Relaxed structures: In0.1875Al0.8125As/Al0.6875Ga0.3125As0.625Sb0.375 on Al0.6875Ga0.3125As0.625Sb0.375(001)

Each layer is strained to the substrate's lattice, and an alloy is one quasirandom cell.

Bulk In0.1875Al0.8125As, strained in its (001) plane (In0.1875Al0.8125As), relaxed in r2SCAN+rVV10:
{"group": "Pmm2", "cell": {"a": 8.263, "b": 8.263, "c": 11.27}, "sites": [["Al", "1a", 0, 0, 0.0618], ["Al", "1c", 0.5, 0, 0.0628], ["Al", "1c", 0.5, 0, 0.5625], ["Al", "1d", 0.5, 0.5, 0.0629], ["Al", "1d", 0.5, 0.5, 0.5632], ["Al", "4i", 0.2554, 0.2483, 0.8148], ["Al", "4i", 0.2556, 0.248, 0.3103], ["As", "2e", 0.2514, 0, 0.1854], ["As", "2e", 0.2631, 0, 0.6932], ["As", "2f", 0.2617, 0.5, 0.6952], ["As", "2f", 0.2631, 0.5, 0.193], ["As", "2g", 0, 0.2383, 0.9299], ["As", "2g", 0, 0.2501, 0.4219], ["As", "2h", 0.5, 0.2487, 0.4394], ["As", "2h", 0.5, 0.25, 0.9416], ["In", "1a", 0, 0, 0.5626], ["In", "1b", 0, 0.5, 0.0623], ["In", "1b", 0, 0.5, 0.5628]]}

Bulk Al0.6875Ga0.3125As0.625Sb0.375, strained in its (001) plane (11 Al, 10 As, 5 Ga and 6 Sb atoms), relaxed in r2SCAN+rVV10:
32
Lattice="8.2632 0 0 0 8.2632 0 0 0 11.6836" pbc="T T T"
Al 4.228 0.009 0.587
Al 4.229 4.122 0.589
Al 8.148 0.126 0.696
Al 8.15 4.008 0.695
Sb 2.091 0.041 2.126
As 6.154 0.042 2.133
Sb 2.092 4.093 2.129
As 6.155 4.093 2.135
Al 6.188 6.201 3.475
Ga 6.1 2.066 3.608
Al 2.062 6.201 3.659
Al 2.196 2.065 3.775
As 4.183 2.071 5.182
Sb 8.234 2.063 5.173
Sb 4.175 6.198 5.169
Sb 8.213 6.198 5.177
Ga 4.154 0.098 6.652
Al 4.152 4.026 6.669
Ga 8.247 0.002 6.762
Ga 8.246 4.128 6.758
As 2.104 0.031 8.09
As 6.165 0.03 8.094
As 2.1 4.097 8.091
As 6.167 4.099 8.093
Al 2.179 6.196 9.43
Ga 6.101 6.197 9.4
Al 2.073 2.064 9.527
Al 6.19 2.066 9.492
As 4.16 2.066 10.889
As 8.231 2.065 10.879
As 4.164 6.197 10.899
Sb 8.235 6.2 10.904

A superlattice of the two layers (38 Al, 37 As, 6 Ga, 4 In and 11 Sb atoms), relaxed in r2SCAN:
96
Lattice="8.2632 0 0 0 8.2632 0 0 0 34.4366" pbc="T T T"
Al 4.162 0.086 0.721
Al 4.16 4.05 0.717
Al 8.228 4.121 0.849
In 8.234 8.262 0.826
As 2.108 4.114 2.129
As 2.201 0.016 2.205
As 6.147 4.115 2.191
As 6.056 0.015 2.266
Al 2.138 6.185 3.521
Al 2.119 2.078 3.554
Al 6.14 2.078 3.592
Al 6.123 6.185 3.56
As 0.006 2.065 4.808
As 0.007 6.199 4.768
As 4.12 2.076 5.024
As 4.121 6.188 5.015
In 0.001 4.143 6.377
Al 4.126 4.133 6.391
In 0.001 8.253 6.379
Al 4.125 8.262 6.399
As 2.171 4.135 7.85
As 6.087 4.135 7.85
As 2.159 8.261 7.873
As 6.099 8.261 7.872
Al 2.111 2.08 9.206
Al 6.145 2.08 9.215
Al 2.111 6.185 9.209
Al 6.144 6.185 9.218
As 0.004 2.163 10.484
As 0.003 6.103 10.484
As 4.12 6.2 10.647
As 4.12 2.066 10.65
In 0.013 0.001 11.963
Al 0.009 4.134 11.954
Al 4.118 4.137 12.011
Al 4.116 8.261 12.019
As 6.211 4.138 13.329
As 2.049 4.138 13.388
As 6.113 8.26 13.426
As 2.147 8.261 13.486
Al 6.185 2.089 14.712
Al 6.198 6.178 14.732
Al 2.073 2.089 14.794
Al 2.064 6.178 14.813
As 4.171 2.091 16.124
As 8.219 2.072 16.102
As 4.174 6.177 16.133
As 8.221 6.196 16.151
Al 4.236 0.005 17.467
Al 8.151 0.029 17.497
Al 4.236 4.131 17.51
Al 8.152 4.108 17.507
Sb 2.076 0.028 18.957
As 6.18 0.025 18.971
Sb 2.069 4.108 18.98
As 6.189 4.113 18.991
Al 6.195 6.206 20.328
Ga 6.142 2.064 20.432
Al 2.063 6.207 20.509
Al 2.187 2.061 20.592
As 4.193 2.071 21.978
Sb 8.249 2.061 22.013
Sb 4.178 6.197 22.005
Sb 8.216 6.202 22.019
Ga 4.16 0.105 23.467
Al 4.155 4.018 23.484
Ga 8.251 0.003 23.592
Ga 8.249 4.128 23.586
As 2.109 0.033 24.903
As 6.167 0.032 24.909
As 2.105 4.094 24.906
As 6.166 4.096 24.912
Al 2.18 6.198 26.235
Ga 6.106 6.2 26.214
Al 2.072 2.061 26.333
Al 6.19 2.062 26.302
As 4.157 2.055 27.681
As 8.233 2.061 27.682
As 4.162 6.203 27.694
Sb 8.241 6.201 27.716
Al 4.223 4.12 29.036
Al 4.219 0.009 29.072
Al 8.151 0.13 29.186
Al 8.151 4.001 29.177
Sb 2.091 0.044 30.621
As 6.147 0.042 30.608
Sb 2.109 4.085 30.585
As 6.133 4.086 30.578
Al 6.168 6.184 31.915
Ga 6.08 2.076 32.069
Al 2.07 6.181 32.121
Al 2.222 2.08 32.254
Sb 8.227 2.151 33.579
Sb 8.194 6.099 33.581
Sb 4.182 6.201 33.636
As 4.194 2.067 33.692
